Relaxed structures: SrZrO3/Ba0.5Sr0.5Zr0.5Hf0.5O3 on La0.5Bi0.5LuO3(001)

Each layer is strained to the substrate's lattice, and an alloy is one ordered cell. In a superlattice, the layers' middles were held while the interfaces relaxed.

A superlattice of the two layers (Ba5Hf5O72Sr19Zr19), relaxed in r2SCAN:
120
Lattice="5.899 0 0 0 5.899 0 0.0012 0.0029 49.1592" pbc="T T T"
O 4.313 1.347 0.19
O 4.624 4.241 0.326
O 0.268 0.159 2.075
O 2.589 2.879 2.062
Sr 5.892 2.851 2.115
Ba 2.973 5.858 2.065
O 4.519 4.325 3.846
O 4.366 1.405 4.028
Zr 2.934 2.948 4.133
Hf 0 5.882 4.131
O 1.522 4.481 4.245
O 1.365 1.557 4.423
Ba 2.93 0.028 6.198
Sr 5.871 3.003 6.199
O 3.24 3.085 6.203
O 5.677 5.678 6.191
O 1.367 1.596 7.964
O 1.562 4.501 8.235
Zr 0 0.001 8.261
O 4.338 1.4 8.286
Hf 2.95 2.951 8.261
O 4.533 4.305 8.557
O 0.196 0.246 10.333
O 2.675 2.787 10.318
Sr 0.035 2.901 10.326
Ba 2.974 5.873 10.326
O 4.546 4.317 12.095
Hf 0.001 0.002 12.391
O 4.348 1.389 12.367
Zr 2.95 2.951 12.391
O 1.552 4.513 12.415
O 1.354 1.585 12.687
O 5.705 5.656 14.448
Ba 2.927 0.029 14.456
Sr 5.866 3.001 14.456
O 3.225 3.115 14.463
O 1.371 1.586 16.235
O 1.55 4.491 16.438
Hf 2.937 2.953 16.526
Zr 0.004 5.884 16.527
O 4.35 1.413 16.607
O 4.52 4.309 16.813
O 0.258 0.174 18.601
Sr 0.001 2.857 18.557
O 2.609 2.875 18.588
Ba 2.979 5.861 18.598
O 4.605 4.282 20.343
O 4.343 1.374 20.482
Hf 0.006 0.018 20.67
Zr 2.98 2.966 20.662
O 1.618 4.571 20.905
O 1.375 1.589 20.971
Sr 2.931 0.143 22.698
O 3.38 2.922 22.701
Sr 0.035 3.084 22.66
O 5.475 5.769 22.689
O 1.301 1.656 24.398
O 1.652 4.611 24.424
Zr 2.947 2.951 24.737
Zr 0.008 5.891 24.732
O 4.247 1.303 25.027
O 4.594 4.259 25.072
O 0.453 0.122 26.77
Sr 5.862 2.787 26.769
O 2.493 3.056 26.774
Sr 2.991 5.736 26.767
O 4.255 1.306 28.481
O 4.596 4.255 28.482
Zr 0.001 0.004 28.809
Zr 2.951 2.952 28.811
O 1.307 1.649 29.14
O 1.646 4.6 29.133
Sr 2.912 0.164 30.847
O 3.407 2.847 30.848
Sr 0.04 3.115 30.847
O 5.445 5.795 30.847
O 1.308 1.648 32.559
O 1.644 4.597 32.559
Zr 0.001 0.003 32.887
Zr 2.951 2.952 32.887
O 4.257 1.307 33.214
O 4.594 4.257 33.214
O 0.46 0.111 34.921
Sr 5.863 2.791 34.921
O 2.492 3.061 34.921
Sr 2.988 5.74 34.921
O 4.257 1.307 36.627
O 4.594 4.257 36.627
Zr 0.001 0.003 36.955
Zr 2.951 2.952 36.955
O 1.308 1.648 37.282
O 1.644 4.597 37.282
Sr 2.913 0.164 38.989
O 3.409 2.844 38.989
Sr 0.039 3.114 38.989
O 5.442 5.794 38.989
O 1.308 1.646 40.69
O 1.644 4.597 40.696
Zr 0.002 0.003 41.022
Zr 2.951 2.952 41.022
O 4.258 1.307 41.351
O 4.593 4.257 41.351
O 0.46 0.12 43.056
Sr 5.861 2.787 43.057
O 2.489 3.052 43.054
Sr 2.99 5.741 43.058
O 4.595 4.257 44.746
O 4.253 1.302 44.786
Zr 2.947 2.957 45.086
Zr 0.005 5.895 45.088
O 1.305 1.651 45.428
O 1.652 4.606 45.404
Sr 2.926 0.169 47.117
O 3.394 2.897 47.117
O 5.461 5.756 47.123
Sr 0.036 3.1 47.153
O 1.363 1.608 48.841
O 1.648 4.583 48.892
Zr 0.007 0.019 49.151
Zr 2.981 2.971 49.153
